Relaxed surfaces of Sr20Ge11 (Amm2)

Miller indices refer to the conventional cell with roughly a = 15.8 Å, b = 11.6 Å, c = 11.6 Å. A slab's termination, or an adsorbate's site, needn't be the most stable one. Unless it was free, the lattice is the bulk crystal's, which may come from another functional.

A (111) slab (22 Ge and 40 Sr atoms, net moment 2.9 μB), relaxed in r2SCAN with the first 23 atoms held:
62
Lattice="8.1611 0 0 -0.0089 17.7303 0 0 0 29.6292" pbc="T T F"
Ge 0.897 10.305 12.146
Ge 4.979 1.435 12.154
Sr 2.63 7.57 12.647
Sr 6.616 16.36 12.566
Ge 0.002 5.26 13.115
Ge 4.017 14.326 13.15
Sr 2.728 3.322 13.569
Sr 6.689 12.034 13.619
Ge 4.997 9.289 14.105
Sr 6.625 2.716 14.684
Sr 2.63 11.471 14.67
Sr 8.153 8.854 14.945
Sr 4.212 17.705 14.971
Sr 5.501 6.249 15.193
Sr 1.455 14.981 15.226
Ge 7.393 17.381 15.597
Ge 3.134 8.431 15.76
Sr 5.518 14.525 16.231
Sr 1.421 5.67 16.261
Ge 4.026 3.41 16.684
Ge 0.002 12.42 16.827
Sr 5.501 10.151 17.216
Sr 1.464 1.337 17.344
Sr 5.891 5.78 7.52
Sr 1.859 14.672 7.535
Sr 1.379 1.133 8.102
Sr 5.44 9.975 8.087
Ge 7.42 3.365 8.589
Ge 3.335 12.236 8.568
Sr 5.596 0.834 8.939
Sr 1.493 9.693 8.958
Ge 4.081 7.375 9.64
Sr 5.775 13.895 9.616
Sr 1.652 5.07 9.723
Ge 0.018 16.263 9.716
Ge 3.086 2.237 10.538
Ge 7.184 11.121 10.518
Sr 5.469 4.426 10.922
Sr 1.396 13.274 10.943
Sr 2.819 16.85 11.279
Sr 8.149 2.021 11.353
Sr 4.082 10.831 11.354
Sr 6.723 8.052 11.534
Ge 7.24 7.364 17.746
Ge 3.125 16.245 17.756
Sr 5.505 0.9 18.264
Sr 1.47 9.679 18.256
Sr 8.073 15.94 18.379
Sr 4.06 6.816 18.487
Sr 2.676 13.303 19.17
Sr 6.776 4.438 19.5
Ge 0.941 6.698 19.473
Ge 5.027 15.577 19.478
Ge 4.14 10.494 20.003
Sr 6.429 12.73 19.964
Ge 0.096 1.465 20.088
Sr 2.368 3.904 20.411
Sr 6.57 8.279 20.774
Sr 2.527 17.214 20.76
Ge 4.619 5.877 21.363
Sr 2.678 8.227 21.727
Sr 6.553 17.266 21.709

A (211) slab (22 Ge and 40 Sr atoms, net moment 2 μB), relaxed in r2SCAN with the first 21 atoms held:
62
Lattice="8.1611 0 0 -0.0178 22.6754 0 0 0 27.137" pbc="T T F"
Sr 6.608 22.13 11.322
Sr 1.412 10.82 11.407
Ge 4.979 2.245 11.829
Sr 5.518 5.534 11.774
Ge 3.125 13.596 11.816
Sr 2.621 16.825 11.754
Sr 6.689 8.747 13.417
Ge 7.199 11.989 13.365
Sr 1.446 19.974 13.402
Sr 5.492 14.761 13.745
Sr 2.728 3.58 13.772
Ge 0.002 5.562 13.961
Sr 4.046 11.335 13.996
Sr 4.203 22.636 14.031
Ge -0.007 17.035 14.101
Sr 5.509 19.22 14.208
Sr 2.63 7.9 14.256
Ge 7.384 22.128 14.521
Sr 6.625 2.65 14.635
Sr 1.412 13.903 14.605
Ge 0.897 10.652 14.654
Sr 1.393 3.518 7.845
Sr 6.874 14.563 7.762
Ge 7.189 17.901 7.85
Sr 5.984 20.885 7.856
Sr 0.405 8.694 7.992
Sr 4.071 17.371 8.419
Sr 5.669 2.861 8.603
Sr 2.473 13.636 8.624
Sr 4.672 7.173 8.672
Ge 8.121 11.725 8.71
Ge 8.105 0.538 8.776
Ge 0.938 16.618 8.895
Sr 1.318 19.912 8.938
Ge 7.414 5.596 8.976
Sr 2.879 0.419 10.176
Ge 4.925 14.924 10.367
Ge 3.17 3.626 10.47
Sr 5.489 11.478 10.495
Sr 6.699 17.719 11.011
Ge 4.015 19.96 10.986
Sr 1.544 6.325 11.055
Sr -0.001 2.936 11.168
Sr 8.083 14.165 11.158
Ge 3.953 8.562 11.433
Ge 3.073 20.406 16.204
Ge 5.063 9.03 16.343
Ge 3.908 2.523 16.428
Sr 5.457 5.733 16.449
Sr 2.682 17.032 16.353
Sr 6.588 11.917 16.525
Ge 4.135 13.987 16.486
Sr 1.515 0.488 16.713
Sr 8.053 19.693 16.668
Sr 0.014 8.339 16.864
Sr 1.767 4.844 17.185
Sr 6.353 16.241 17.194
Ge 3.12 7.782 17.369
Sr 2.834 11.113 17.426
Ge 5.037 19.1 17.384
Sr 5.392 22.428 17.422
Sr 2.78 19.716 19.272
